Relaxed structures: Cmcm TiSi2(010) on Pmmn CrSBr(001)

4 cells of TiSi2(010) on 3 of CrSBr(001), with [100] along [100]; the film is strained by +0.1% and −0.1% in the plane and +0.1% along its normal. The learned potential PET-MAD placed the film on the substrate, for up to three pairs of terminations. DFT then relaxed up to 6 Å on each side of the interface, with the rest of the substrate held and the rest of the film rigid, and the same atoms of each slab alone.

The interface (18 Br, 18 Cr, 18 S, 32 Si and 16 Ti atoms), relaxed in r2SCAN+rVV10:
102
Lattice="3.5253 0 0 0 14.2378 0 0 0 50.4" pbc="T T F"
Br 0 2.373 7.431
Br 0 7.119 7.431
Br 0 11.865 7.431
Cr 1.763 2.373 9.208
Cr 1.763 7.119 9.208
Cr 1.763 11.865 9.208
S 1.763 0 9.612
S 1.763 4.746 9.612
S 1.763 9.492 9.612
S 0 2.373 10.82
S 0 7.119 10.82
S 0 11.865 10.82
Cr 0 0 11.225
Cr 0 4.746 11.225
Cr 0 9.492 11.225
Br 1.763 0 13.002
Br 1.763 4.746 13.002
Br 1.763 9.492 13.002
Br 0 2.373 15.404
Br 0 7.119 15.404
Br 0 11.865 15.404
Cr 1.763 2.373 17.182
Cr 1.763 7.119 17.182
Cr 1.763 11.865 17.182
S 1.763 0 17.586
S 1.763 4.746 17.586
S 1.763 9.492 17.586
S 0 2.373 18.794
S 0 7.119 18.794
S 0 11.865 18.794
Cr 0 0 19.199
Cr 0 4.746 19.199
Cr 0 9.492 19.199
Br 1.763 0 20.976
Br 1.763 4.746 20.976
Br 1.763 9.492 20.976
Br 0 2.373 23.378
Br 0 7.119 23.378
Br 0 11.865 23.378
Cr 1.763 2.38 25.157
Cr 1.763 7.117 25.165
Cr 1.763 11.862 25.152
S 1.763 0.002 25.514
S 1.764 9.49 25.538
S 1.764 4.747 25.559
S 0.001 2.369 26.801
S 0.001 7.121 26.817
S 0.001 11.868 26.791
Cr 0.002 4.735 27.136
Cr 0.001 9.51 27.114
Cr 0.001 14.233 27.088
Br 1.764 0.005 28.961
Br 1.764 9.491 29.035
Br 1.765 4.758 29.102
Ti 1.766 3.437 31.588
Ti 1.766 10.45 31.574
Ti 1.766 14.064 31.566
Ti 1.766 6.914 31.651
Si 0.004 1.628 31.931
Si 0.004 12.259 31.907
Si 0.004 8.686 32.039
Si 0.004 5.172 32.092
Si 0.004 14.053 33.549
Si 0.004 3.353 33.619
Si 0.004 10.515 33.586
Si 0.004 6.944 33.683
Ti 1.766 1.586 34.247
Ti 1.766 12.283 34.241
Ti 1.766 5.147 34.278
Ti 1.766 8.731 34.269
Si 0.004 1.592 36.241
Si 1.767 3.37 36.231
Si 1.767 6.94 36.239
Si 1.767 10.505 36.226
Si 0.004 12.28 36.237
Si 1.767 14.054 36.22
Si 0.004 5.153 36.258
Si 0.004 8.724 36.253
Ti 0.004 3.378 38.215
Ti 0.004 6.937 38.215
Ti 0.004 10.497 38.215
Ti 0.004 14.056 38.215
Si 1.766 1.598 38.834
Si 1.766 5.157 38.834
Si 1.766 8.717 38.834
Si 1.766 12.276 38.834
Si 1.764 3.38 40.453
Si 1.764 6.939 40.453
Si 1.764 10.499 40.453
Si 1.764 14.058 40.453
Ti 0.002 1.599 40.938
Ti 0.002 5.159 40.938
Ti 0.002 8.718 40.938
Ti 0.002 12.278 40.938
Si 1.762 1.6 42.968
Si 0.002 3.384 42.953
Si 1.762 5.159 42.968
Si 0.002 6.944 42.953
Si 1.762 8.719 42.968
Si 0.002 10.503 42.953
Si 1.762 12.278 42.968
Si 0.002 14.062 42.953

The strained slab of Cmcm TiSi2(010) alone (32 Si and 16 Ti atoms), relaxed in r2SCAN+rVV10:
48
Lattice="3.5253 0 0 0 14.2378 0 0 0 25.6" pbc="T T F"
Ti 1.768 3.378 7.106
Ti 1.768 6.937 7.106
Ti 1.768 10.497 7.106
Ti 1.768 14.056 7.106
Si 0.005 1.598 7.269
Si 0.005 5.157 7.27
Si 0.005 8.717 7.27
Si 0.005 12.277 7.271
Si 0.005 3.378 9.017
Si 0.005 6.937 9.017
Si 0.005 10.496 9.018
Si 0.005 14.056 9.017
Ti 1.768 1.598 9.717
Ti 1.768 5.157 9.716
Ti 1.768 8.716 9.717
Ti 1.768 12.276 9.717
Si 0.005 1.598 11.697
Si 1.768 3.378 11.681
Si 0.005 5.158 11.697
Si 1.768 6.937 11.681
Si 0.005 8.717 11.697
Si 1.768 10.497 11.681
Si 0.005 12.277 11.697
Si 1.768 14.056 11.681
Ti 0.005 3.378 13.68
Ti 0.005 6.938 13.68
Ti 0.005 10.497 13.68
Ti 0.005 14.056 13.68
Si 1.768 1.598 14.299
Si 1.768 5.157 14.299
Si 1.768 8.717 14.299
Si 1.768 12.276 14.299
Si 1.765 3.38 15.918
Si 1.765 6.939 15.918
Si 1.765 10.499 15.918
Si 1.765 14.058 15.918
Ti 0.003 1.599 16.403
Ti 0.003 5.159 16.403
Ti 0.003 8.718 16.403
Ti 0.003 12.278 16.403
Si 1.763 1.6 18.433
Si 0.003 3.384 18.418
Si 1.763 5.159 18.433
Si 0.003 6.944 18.418
Si 1.763 8.719 18.433
Si 0.003 10.503 18.418
Si 1.763 12.278 18.433
Si 0.003 14.063 18.418

The interface (18 Br, 18 Cr, 18 S, 32 Si and 16 Ti atoms), relaxed in r2SCAN+rVV10:
102
Lattice="3.5253 0 0 0 14.2378 0 0 0 50.4" pbc="T T F"
Br 0 2.373 6.985
Br 0 7.119 6.985
Br 0 11.865 6.985
Cr 1.763 2.373 8.763
Cr 1.763 7.119 8.763
Cr 1.763 11.865 8.763
S 1.763 0 9.167
S 1.763 4.746 9.167
S 1.763 9.492 9.167
S 0 2.373 10.375
S 0 7.119 10.375
S 0 11.865 10.375
Cr 0 0 10.78
Cr 0 4.746 10.78
Cr 0 9.492 10.78
Br 1.763 0 12.557
Br 1.763 4.746 12.557
Br 1.763 9.492 12.557
Br 0 2.373 14.959
Br 0 7.119 14.959
Br 0 11.865 14.959
Cr 1.763 2.373 16.737
Cr 1.763 7.119 16.737
Cr 1.763 11.865 16.737
S 1.763 0 17.141
S 1.763 4.746 17.141
S 1.763 9.492 17.141
S 0 2.373 18.349
S 0 7.119 18.349
S 0 11.865 18.349
Cr 0 0 18.753
Cr 0 4.746 18.753
Cr 0 9.492 18.753
Br 1.763 0 20.531
Br 1.763 4.746 20.531
Br 1.763 9.492 20.531
Br 0 2.373 22.933
Br 0 7.119 22.933
Br 0 11.865 22.933
Cr 1.763 2.374 24.715
Cr 1.763 7.117 24.715
Cr 1.763 11.865 24.715
S 1.763 0 25.122
S 1.762 4.745 25.137
S 1.763 9.491 25.12
S 0 2.374 26.338
S 0 7.117 26.339
S 0 11.865 26.341
Cr 0 0.005 26.724
Cr 3.524 4.745 26.742
Cr 0 9.487 26.722
Br 1.762 0.021 28.561
Br 1.761 4.743 28.59
Br 1.762 9.471 28.558
Si 3.515 2.896 31.665
Si 3.515 6.488 31.668
Si 3.515 10.045 31.717
Si 3.515 13.571 31.711
Ti 1.752 1.115 32.11
Ti 1.752 4.692 32.078
Ti 1.752 8.265 32.116
Ti 1.752 11.809 32.147
Si 3.515 1.129 34.087
Si 1.752 2.911 34.075
Si 3.515 4.691 34.067
Si 1.752 6.471 34.078
Si 3.515 8.252 34.091
Si 1.752 10.03 34.109
Si 3.515 11.81 34.111
Si 1.752 13.589 34.106
Ti 3.515 2.913 36.077
Ti 3.515 6.468 36.078
Ti 3.514 10.028 36.097
Ti 3.514 13.592 36.095
Si 1.752 1.131 36.689
Si 1.752 4.691 36.689
Si 1.752 8.25 36.689
Si 1.752 11.809 36.689
Si 1.752 2.911 38.266
Si 1.752 6.47 38.266
Si 1.752 10.03 38.266
Si 1.752 13.589 38.266
Ti 3.515 1.131 38.837
Ti 3.515 4.691 38.837
Ti 3.515 8.25 38.837
Ti 3.515 11.81 38.837
Si 3.516 2.913 40.834
Si 3.516 6.472 40.834
Si 3.516 10.032 40.834
Si 3.516 13.591 40.834
Si 1.754 1.133 40.854
Si 1.754 4.693 40.854
Si 1.754 8.252 40.854
Si 1.754 11.812 40.854
Ti 1.752 2.909 42.807
Ti 1.752 6.469 42.807
Ti 1.752 10.028 42.807
Ti 1.752 13.588 42.807
Si 3.515 1.129 43.398
Si 3.515 4.688 43.398
Si 3.515 8.248 43.398
Si 3.515 11.807 43.398

The strained slab of Cmcm TiSi2(010) alone (32 Si and 16 Ti atoms), relaxed in r2SCAN+rVV10:
48
Lattice="3.5253 0 0 0 14.2378 0 0 0 25.6" pbc="T T F"
Si 3.513 2.912 6.971
Si 3.513 6.471 6.971
Si 3.513 10.031 6.971
Si 3.513 13.59 6.971
Ti 1.751 1.132 7.451
Ti 1.751 4.691 7.451
Ti 1.751 8.251 7.451
Ti 1.751 11.81 7.451
Si 3.513 1.132 9.416
Si 1.751 2.912 9.421
Si 3.513 4.691 9.416
Si 1.751 6.471 9.421
Si 3.513 8.251 9.416
Si 1.751 10.031 9.421
Si 3.513 11.81 9.416
Si 1.751 13.59 9.421
Ti 3.513 2.912 11.414
Ti 3.513 6.471 11.414
Ti 3.513 10.031 11.414
Ti 3.513 13.59 11.414
Si 1.75 1.132 12.016
Si 1.75 4.691 12.016
Si 1.75 8.251 12.016
Si 1.75 11.81 12.016
Si 1.75 2.912 13.593
Si 1.75 6.471 13.593
Si 1.75 10.031 13.593
Si 1.75 13.59 13.593
Ti 3.513 1.132 14.164
Ti 3.513 4.691 14.164
Ti 3.513 8.251 14.164
Ti 3.513 11.81 14.164
Si 1.753 1.134 16.181
Si 3.514 2.914 16.16
Si 1.753 4.694 16.181
Si 3.514 6.473 16.16
Si 1.753 8.253 16.181
Si 3.514 10.033 16.16
Si 1.753 11.813 16.181
Si 3.514 13.592 16.16
Ti 1.75 2.91 18.134
Ti 1.75 6.47 18.134
Ti 1.75 10.029 18.134
Ti 1.75 13.589 18.134
Si 3.514 1.13 18.724
Si 3.514 4.689 18.724
Si 3.514 8.249 18.724
Si 3.514 11.808 18.724

The interface (18 Br, 18 Cr, 18 S, 32 Si and 16 Ti atoms), relaxed in r2SCAN+rVV10:
102
Lattice="3.5253 0 0 0 14.2378 0 0 0 50.4" pbc="T T F"
Br 0 2.373 7.071
Br 0 7.119 7.071
Br 0 11.865 7.071
Cr 1.763 2.373 8.848
Cr 1.763 7.119 8.848
Cr 1.763 11.865 8.848
S 1.763 0 9.253
S 1.763 4.746 9.253
S 1.763 9.492 9.253
S 0 2.373 10.461
S 0 7.119 10.461
S 0 11.865 10.461
Cr 0 0 10.865
Cr 0 4.746 10.865
Cr 0 9.492 10.865
Br 1.763 0 12.642
Br 1.763 4.746 12.642
Br 1.763 9.492 12.642
Br 0 2.373 15.045
Br 0 7.119 15.045
Br 0 11.865 15.045
Cr 1.763 2.373 16.822
Cr 1.763 7.119 16.822
Cr 1.763 11.865 16.822
S 1.763 0 17.226
S 1.763 4.746 17.226
S 1.763 9.492 17.226
S 0 2.373 18.434
S 0 7.119 18.434
S 0 11.865 18.434
Cr 0 0 18.839
Cr 0 4.746 18.839
Cr 0 9.492 18.839
Br 1.763 0 20.616
Br 1.763 4.746 20.616
Br 1.763 9.492 20.616
Br 0 2.373 23.018
Br 0 7.119 23.018
Br 0 11.865 23.018
Cr 1.762 2.374 24.796
Cr 1.762 7.119 24.797
Cr 1.762 11.865 24.796
S 1.762 0 25.2
S 1.762 4.746 25.203
S 1.762 9.492 25.201
S 0 2.373 26.41
S 0 7.118 26.411
S 3.525 11.865 26.409
Cr 3.524 0 26.808
Cr 3.525 4.746 26.814
Cr 3.524 9.492 26.811
Br 1.762 0.001 28.601
Br 1.762 4.746 28.607
Br 1.762 9.489 28.604
Si 3.49 1.815 31.971
Si 3.491 5.374 32.005
Si 3.491 8.934 32.007
Si 3.49 12.493 31.974
Si 1.727 0.036 32.093
Si 1.727 3.588 32.075
Si 1.727 7.154 32.052
Si 1.727 10.72 32.073
Ti 1.728 1.817 34.13
Ti 1.728 5.377 34.129
Ti 1.728 8.93 34.129
Ti 1.728 12.489 34.13
Si 3.49 0.034 34.58
Si 3.49 3.597 34.581
Si 3.49 7.154 34.582
Si 3.49 10.71 34.582
Si 3.49 1.814 36.224
Si 3.49 5.374 36.224
Si 3.49 8.933 36.225
Si 3.49 12.492 36.224
Ti 1.728 0.034 36.843
Ti 1.728 3.594 36.843
Ti 1.728 7.153 36.843
Ti 1.728 10.713 36.843
Si 3.49 0.034 38.831
Si 1.728 1.814 38.824
Si 3.49 3.594 38.831
Si 1.728 5.374 38.824
Si 3.49 7.153 38.831
Si 1.728 8.933 38.824
Si 3.49 10.713 38.831
Si 1.728 12.492 38.824
Ti 3.491 1.812 40.784
Ti 3.491 5.371 40.784
Ti 3.491 8.931 40.784
Ti 3.491 12.49 40.784
Si 1.727 0.033 41.453
Si 1.727 3.592 41.453
Si 1.727 7.152 41.453
Si 1.727 10.711 41.453
Si 1.724 1.815 43.183
Si 1.724 5.374 43.183
Si 1.724 8.934 43.183
Si 1.724 12.493 43.183
Ti 3.487 0.034 43.363
Ti 3.487 3.594 43.363
Ti 3.487 7.153 43.363
Ti 3.487 10.713 43.363

The strained slab of Cmcm TiSi2(010) alone (32 Si and 16 Ti atoms), relaxed in r2SCAN+rVV10:
48
Lattice="3.5253 0 0 0 14.2378 0 0 0 25.6" pbc="T T F"
Si 1.73 0.035 7.137
Si 3.493 1.812 7.064
Si 1.73 3.594 7.139
Si 3.493 5.375 7.063
Si 1.73 7.154 7.138
Si 3.493 8.933 7.064
Si 1.73 10.714 7.139
Si 3.493 12.495 7.064
Ti 1.73 1.814 9.203
Ti 1.73 5.373 9.203
Ti 1.73 8.933 9.203
Ti 1.73 12.492 9.203
Si 3.493 0.034 9.657
Si 3.493 3.594 9.658
Si 3.493 7.153 9.657
Si 3.493 10.713 9.658
Si 3.493 1.814 11.3
Si 3.493 5.373 11.3
Si 3.493 8.933 11.3
Si 3.493 12.492 11.3
Ti 1.73 0.034 11.915
Ti 1.73 3.594 11.915
Ti 1.73 7.153 11.915
Ti 1.73 10.713 11.915
Si 3.493 0.034 13.903
Si 1.73 1.814 13.895
Si 3.493 3.594 13.903
Si 1.73 5.373 13.895
Si 3.493 7.153 13.903
Si 1.73 8.933 13.895
Si 3.493 10.713 13.903
Si 1.73 12.492 13.895
Ti 3.494 1.812 15.856
Ti 3.494 5.371 15.856
Ti 3.494 8.931 15.856
Ti 3.494 12.49 15.856
Si 1.73 0.033 16.525
Si 1.73 3.592 16.525
Si 1.73 7.152 16.525
Si 1.73 10.711 16.525
Si 1.727 1.814 18.255
Si 1.727 5.374 18.255
Si 1.727 8.933 18.255
Si 1.727 12.493 18.255
Ti 3.49 0.034 18.435
Ti 3.49 3.594 18.435
Ti 3.49 7.153 18.435
Ti 3.49 10.712 18.435
